Relaxed point defects in Cd2V2O7 (P-1)

Each is one defect in a periodic cell, named by the atoms that it adds and removes. Nearby atoms may have rearranged, and its site needn't be the most stable one. Unless it was free, the lattice is the bulk crystal's, which may come from another functional.

Si in place of one V atom (Cd16O56SiV15, charge -1), relaxed in r2SCAN:
88
Lattice="4.7172 6.5159 -6.2901 -4.2788 -7.0966 -6.2938 -8.464 6.4725 -6.2906" pbc="T T T"
O -9.127 3.988 -16.757
O -6.211 3.778 -16.252
Cd -8.003 3.792 -14.692
O -3.652 3.727 -14.179
Cd -4.129 5.897 -14.211
V -7.403 7.248 -14.112
V -4.624 2.478 -13.542
O -6.216 3.386 -13.423
O -4.98 10.108 -13.403
O -6.134 6.467 -13.28
O -9.591 1.337 -12.99
O -3.006 1.365 -12.98
O -1.531 4.246 -12.2
O -8.116 4.28 -12.091
O -11.562 -0.9 -11.942
O -4.952 -0.87 -11.89
O -3.775 5.93 -11.883
O -4.942 2.294 -11.764
O -3.707 9.039 -11.73
V -6.62 3.218 -11.599
V 0.049 3.156 -11.617
V -5.32 9.93 -11.589
V -10.285 -1.646 -11.089
V -2.488 5.155 -11.068
V -3.689 -1.659 -11.045
Cd -6.97 -0.3 -10.974
Cd -0.391 -0.294 -10.974
O -7.437 1.866 -10.973
O -0.896 1.888 -10.988
Cd -5.84 6.453 -10.974
O -6.259 8.662 -10.966
O -7.273 -2.488 -10.469
Cd -3.146 1.79 -10.477
Cd -9.679 1.887 -10.47
O 0.503 4.316 -10.497
Cd -1.891 8.599 -10.45
O -6.04 4.269 -10.427
O -8.139 6.268 -10.262
O -2.727 -0.463 -10.177
O -9.331 -0.426 -10.249
O -1.51 6.352 -10.229
O -4.349 -2.78 -9.961
O -9.688 4.087 -9.958
O -3.122 4.055 -9.944
O -4.875 1.824 -8.91
O 1.713 1.86 -8.943
O -3.684 8.628 -8.924
O -6.501 -0.467 -8.654
O 0.087 -0.428 -8.669
O -5.315 6.336 -8.662
O 1.253 6.368 -8.651
Cd 1.756 4.135 -8.496
Cd -6.124 -2.719 -8.417
O -8.535 1.559 -8.392
O -1.953 1.614 -8.406
Cd -4.895 4.089 -8.404
O -0.794 8.4 -8.37
Cd -7.71 6.126 -7.989
O -1.778 -2.808 -7.916
O -7.136 3.972 -7.865
O -0.526 4.024 -7.915
Cd -1.043 6.202 -7.912
Cd -2.185 -0.584 -7.81
V -5.527 0.726 -7.796
V -4.343 7.53 -7.813
V 2.234 7.558 -7.8
V -2.722 -4.069 -7.283
V -8.088 2.709 -7.254
V -1.481 2.77 -7.287
O -4.324 -3.168 -7.142
O -3.089 3.664 -7.129
O -4.257 -0.054 -6.968
O -3.072 6.74 -6.982
O 3.501 6.761 -6.972
O -6.5 1.622 -6.674
O 0.095 1.685 -6.707
O -5.02 4.531 -5.894
O 1.578 4.558 -5.871
O -1.791 -0.57 -5.584
O -3.072 -4.264 -5.471
O -1.829 2.582 -5.468
V -3.439 3.455 -5.313
Si -0.621 -1.337 -4.748
Cd -3.767 -0.015 -4.695
O -4.359 2.17 -4.688
Cd -0.063 2.025 -4.187
O -1.828 2.126 -2.638
O 1.093 1.867 -2.109

Si in place of one V atom (Cd16O56SiV15, charge +1), loosely relaxed in r2SCAN:
88
Lattice="4.7172 6.5159 -6.2901 -4.2788 -7.0966 -6.2938 -8.464 6.4725 -6.2906" pbc="T T T"
O -9.172 4.005 -16.745
O -6.19 3.865 -16.123
Cd -8 3.792 -14.642
Cd -4.187 5.878 -14.161
O -4.275 8.661 -14.152
O -3.642 3.698 -14.14
V -7.447 7.23 -14.107
O -5.222 9.666 -13.566
V -4.578 2.42 -13.525
O -6.19 3.287 -13.367
O -6.179 6.443 -13.274
O -9.591 1.339 -12.994
O -2.977 1.339 -12.968
O -8.127 4.151 -12.159
O -1.521 4.291 -12.219
O -4.896 -0.943 -11.953
O -3.755 5.999 -11.943
O -11.497 -0.781 -11.8
O -3.499 9.417 -11.816
O -4.959 2.154 -11.721
V 0.053 3.194 -11.648
V -5.3 9.947 -11.597
V -6.543 3.081 -11.548
V -3.612 -1.699 -11.14
V -2.488 5.194 -11.103
V -10.246 -1.571 -10.954
Cd -6.949 -0.334 -11.029
O -0.858 1.915 -11.004
Cd -5.779 6.44 -10.975
Cd -0.352 -0.268 -10.942
O -6.094 8.655 -10.898
O -7.486 1.86 -10.805
O -7.228 -2.522 -10.461
Cd -9.737 1.825 -10.469
Cd -3.072 1.807 -10.523
O -6.05 4.26 -10.47
O 0.496 4.363 -10.523
O -2.711 -0.475 -10.269
O -8.07 6.31 -10.259
O -1.529 6.398 -10.252
Cd -1.905 8.682 -10.335
O -9.253 -0.366 -10.08
O -4.271 -2.797 -10.039
O -3.146 4.085 -10.002
O -9.757 4.061 -9.936
O -4.819 1.763 -8.992
O 1.619 1.768 -9.03
O -3.691 8.658 -8.934
O -6.494 -0.493 -8.754
O -5.272 6.346 -8.674
O 1.273 6.338 -8.65
O 0.013 -0.458 -8.601
Cd -6.125 -2.765 -8.457
Cd 1.591 4.072 -8.513
O -1.982 1.597 -8.412
Cd -4.887 4.097 -8.44
O -0.726 8.379 -8.387
O -1.793 -2.8 -7.934
Cd -2.245 -0.615 -7.932
V -5.484 0.655 -7.93
O -0.611 4.014 -7.92
Cd -7.612 6.157 -7.876
Cd -1.06 6.192 -7.949
O -7.043 4.052 -7.761
V -4.33 7.548 -7.817
V 2.266 7.513 -7.794
V -2.726 -4.063 -7.305
V -1.529 2.74 -7.277
O -4.348 -3.188 -7.181
Si -7.657 2.778 -7.053
O -3.145 3.648 -7.117
O -4.267 -0.109 -7.031
O 3.533 6.712 -6.966
O -3.043 6.786 -6.978
O -6.554 1.579 -6.862
O 0.086 1.71 -6.693
O 1.708 4.493 -5.99
O -5.007 4.622 -5.775
O -1.871 -0.555 -5.624
O -3.044 -4.181 -5.487
O -1.883 2.516 -5.465
V -3.461 3.448 -5.306
V -0.617 -1.354 -4.782
Cd -3.879 0.028 -4.686
O -4.453 2.181 -4.738
Cd -0.037 2.052 -4.196
O -1.804 2.076 -2.641
O 1.105 1.855 -2.126

Si in place of one V atom (Cd16O56SiV15, charge +3), loosely relaxed in r2SCAN:
88
Lattice="4.7172 6.5159 -6.2901 -4.2788 -7.0966 -6.2938 -8.464 6.4725 -6.2906" pbc="T T T"
O -9.249 3.965 -16.799
O -6.199 3.708 -16.21
O -8.207 5.949 -15.137
Cd -8.028 3.679 -14.87
O -3.789 3.691 -14.183
Cd -4.024 5.932 -14.201
V -7.334 7.037 -14.148
V -4.532 2.356 -13.527
O -4.944 10.208 -13.471
O -6.446 3.111 -13.294
O -6.085 6.256 -13.327
O -9.556 1.316 -12.991
O -3.055 1.358 -12.974
O -8.735 5.36 -12.294
O -1.539 4.235 -12.134
O -11.543 -0.924 -11.861
O -4.992 -0.847 -11.947
O -3.787 5.915 -11.885
O -3.774 9.039 -11.787
V -5.379 9.941 -11.681
O -4.808 2.389 -11.591
V -6.448 2.908 -11.597
V 0.112 3.154 -11.583
O -6.373 8.651 -11.155
V -3.701 -1.62 -11.129
O -7.481 1.701 -11.113
V -10.273 -1.688 -11.018
Cd -7.003 -0.454 -10.981
Cd -0.407 -0.293 -11.034
V -2.531 5.129 -11.035
Cd -5.702 6.565 -10.956
O -0.854 1.915 -10.949
O -6.915 4.428 -10.799
Si -8.486 5.032 -10.612
O 0.607 4.338 -10.482
Cd -1.953 8.576 -10.495
O -7.269 -2.566 -10.357
Cd -9.716 1.773 -10.433
O -2.706 -0.4 -10.316
Cd -3.029 1.842 -10.334
O -9.312 -0.477 -10.183
O -1.56 6.326 -10.174
O -9.565 4.01 -10.083
O -4.325 -2.661 -9.946
O -3.221 4.078 -9.892
O -3.712 8.541 -8.992
O -4.912 1.858 -8.884
O 1.722 1.843 -8.753
O -5.351 6.284 -8.715
O 1.282 6.393 -8.701
O -6.468 -0.465 -8.593
Cd 1.801 4.169 -8.522
O -8.498 1.602 -8.429
O -0.814 8.386 -8.376
Cd -6.079 -2.673 -8.325
O -1.947 1.525 -8.331
Cd -4.909 4.104 -8.297
Cd -2.409 -0.692 -8.107
O -7.105 4.002 -7.926
Cd -1.067 6.105 -7.914
O -1.683 -2.726 -7.79
O -0.46 3.876 -7.816
Cd -7.597 6.253 -7.773
V -4.355 7.479 -7.844
V 2.243 7.573 -7.82
V -5.503 0.746 -7.747
V -8.088 2.764 -7.293
V -2.632 -4.031 -7.214
V -1.585 2.758 -7.24
O -4.245 -3.107 -7.077
O -3.094 3.676 -7.104
O -3.104 6.665 -7.03
O 3.496 6.808 -6.973
O -4.183 -0.008 -6.898
O -6.488 1.643 -6.654
O -0.066 1.204 -6.532
O -1.025 0.08 -6.176
O 1.529 4.574 -5.962
O -4.987 4.515 -5.834
O -3.051 -4.321 -5.421
O -1.817 2.566 -5.439
V -3.453 3.436 -5.241
Cd -4.072 -0.015 -4.632
O -4.378 2.167 -4.628
Cd -0.051 2.176 -4.037
O 0.213 -0.031 -3.619
O -1.833 2.217 -2.571
O 1.191 1.987 -2.098

Si in place of one V atom (Cd16O56SiV15, atomic moments summing to 0.9 μB), loosely relaxed in r2SCAN:
88
Lattice="4.7172 6.5159 -6.2901 -4.2788 -7.0966 -6.2938 -8.464 6.4725 -6.2906" pbc="T T T"
O -9.128 3.977 -16.781
O -6.211 3.813 -16.188
Cd -8.003 3.786 -14.68
O -3.645 3.741 -14.163
Cd -4.132 5.939 -14.16
V -7.443 7.218 -14.082
V -4.584 2.46 -13.56
O -4.902 10.039 -13.51
O -6.197 3.319 -13.403
O -6.186 6.421 -13.251
O -9.585 1.328 -12.998
O -2.986 1.379 -12.979
O -8.129 4.183 -12.187
O -1.516 4.254 -12.169
O -4.914 -0.899 -11.924
O -3.752 5.956 -11.895
O -11.517 -0.807 -11.839
O -3.589 9.167 -11.821
O -4.934 2.229 -11.749
V -6.538 3.112 -11.584
V 0.084 3.171 -11.6
V -5.29 9.937 -11.635
V -3.64 -1.678 -11.106
V -2.49 5.159 -11.056
V -10.263 -1.611 -11.008
Cd -6.966 -0.337 -11.005
O -0.851 1.898 -10.972
Cd -5.772 6.456 -10.954
O -6.176 8.658 -10.981
Cd -0.359 -0.284 -10.948
O -7.47 1.854 -10.91
O -7.239 -2.519 -10.455
Cd -3.082 1.813 -10.506
O -6.084 4.27 -10.465
O 0.528 4.331 -10.469
Cd -9.704 1.813 -10.402
Cd -1.924 8.641 -10.424
O -2.696 -0.468 -10.252
O -8.092 6.328 -10.262
O -1.515 6.374 -10.227
O -9.276 -0.419 -10.15
O -4.298 -2.765 -9.99
O -9.748 4.067 -9.957
O -3.156 4.076 -9.939
O -4.834 1.769 -9.013
O 1.672 1.824 -8.926
O -3.687 8.64 -8.933
O -6.522 -0.468 -8.705
O -5.275 6.332 -8.671
O 0.032 -0.452 -8.629
O 1.279 6.356 -8.645
Cd -6.111 -2.725 -8.416
O -1.965 1.591 -8.406
Cd -4.974 4.047 -8.379
Cd 1.691 4.095 -8.405
O -0.736 8.405 -8.408
O -8.688 1.694 -8.195
O -1.798 -2.805 -7.932
Cd -2.281 -0.609 -7.92
V -5.53 0.728 -7.887
O -0.576 4.01 -7.891
Cd -7.664 6.118 -7.896
Cd -1.041 6.202 -7.93
O -7.125 4.032 -7.78
V -4.325 7.53 -7.819
V 2.256 7.555 -7.8
V -2.703 -4.082 -7.279
V -1.524 2.745 -7.273
Si -7.96 2.79 -7.172
O -4.323 -3.186 -7.131
O -3.139 3.627 -7.124
O -4.299 -0.042 -6.985
O -3.04 6.764 -6.981
O 3.511 6.762 -6.956
O -6.554 1.711 -6.887
O 0.071 1.671 -6.671
O 1.637 4.516 -5.951
O -5 4.594 -5.827
O -1.891 -0.557 -5.633
O -3.018 -4.211 -5.452
O -1.863 2.544 -5.457
V -3.459 3.449 -5.304
V -0.62 -1.341 -4.799
Cd -3.903 0.002 -4.681
O -4.427 2.179 -4.715
Cd -0.029 2.083 -4.184
O -1.8 2.117 -2.639
O 1.098 1.849 -2.1

Si in place of one V atom (Cd16O56SiV15, charge +2, atomic moments summing to 0.9 μB), loosely relaxed in r2SCAN:
88
Lattice="4.7172 6.5159 -6.2901 -4.2788 -7.0966 -6.2938 -8.464 6.4725 -6.2906" pbc="T T T"
O -9.188 4.036 -16.649
O -6.179 3.879 -16.103
Cd -7.97 3.805 -14.578
Cd -4.188 5.768 -14.187
O -3.62 3.635 -14.139
V -7.43 7.237 -14.118
O -4.243 8.759 -14.141
O -5.264 9.474 -13.606
V -4.555 2.37 -13.494
O -6.153 3.293 -13.331
O -6.135 6.472 -13.299
O -9.603 1.339 -12.994
O -2.968 1.3 -12.956
O -1.538 4.309 -12.251
O -8.128 4.137 -12.126
O -4.888 -0.949 -11.968
O -3.761 6.023 -11.962
O -11.5 -0.786 -11.796
O -3.484 9.55 -11.816
O -4.967 2.099 -11.69
V 0.017 3.218 -11.686
V -6.526 3.068 -11.524
V -5.294 10.036 -11.534
V -3.602 -1.682 -11.153
V -2.493 5.215 -11.122
V -10.243 -1.577 -10.958
Cd -6.937 -0.319 -11.037
O -0.879 1.941 -11.017
Cd -5.782 6.439 -10.986
Cd -0.335 -0.22 -10.926
O -6.053 8.694 -10.905
O -7.489 1.861 -10.774
Cd -9.753 1.802 -10.576
O 0.472 4.388 -10.566
O -7.234 -2.51 -10.476
Cd -3.078 1.816 -10.496
O -6.026 4.255 -10.461
O -2.718 -0.467 -10.267
O -8.057 6.299 -10.253
O -1.536 6.413 -10.267
Cd -1.905 8.696 -10.289
O -4.256 -2.792 -10.071
O -9.246 -0.37 -10.097
O -3.137 4.1 -10.016
O -9.744 4.033 -9.883
O 1.635 1.763 -9.055
O -4.833 1.776 -8.948
O -3.702 8.68 -8.93
O -6.492 -0.494 -8.743
O -5.284 6.357 -8.682
O 0.029 -0.45 -8.593
Cd 1.542 4.065 -8.595
O 1.27 6.321 -8.647
Cd -6.127 -2.788 -8.487
O -1.978 1.584 -8.398
Cd -4.849 4.129 -8.449
O -0.74 8.349 -8.355
Cd -1.088 6.163 -7.965
O -1.778 -2.786 -7.908
Cd -2.238 -0.62 -7.914
V -5.487 0.645 -7.912
O -0.603 4.003 -7.912
Cd -7.581 6.196 -7.87
O -7.052 4.042 -7.802
V 2.278 7.477 -7.787
V -4.336 7.558 -7.821
V -2.738 -4.045 -7.32
V -1.524 2.728 -7.265
O -4.353 -3.165 -7.217
O -3.127 3.658 -7.116
O -4.267 -0.108 -7.022
Si -7.547 2.813 -6.969
O 3.544 6.664 -6.958
O -3.054 6.789 -6.987
O -6.582 1.561 -6.81
O 0.11 1.719 -6.693
O 1.773 4.501 -6.005
O -5.027 4.606 -5.801
O -1.865 -0.574 -5.591
O -3.084 -4.18 -5.512
O -1.898 2.492 -5.46
V -3.466 3.451 -5.312
V -0.616 -1.37 -4.749
Cd -3.873 0.059 -4.677
O -4.468 2.198 -4.73
Cd -0.043 2.041 -4.204
O -1.793 2.04 -2.632
O 1.118 1.881 -2.161
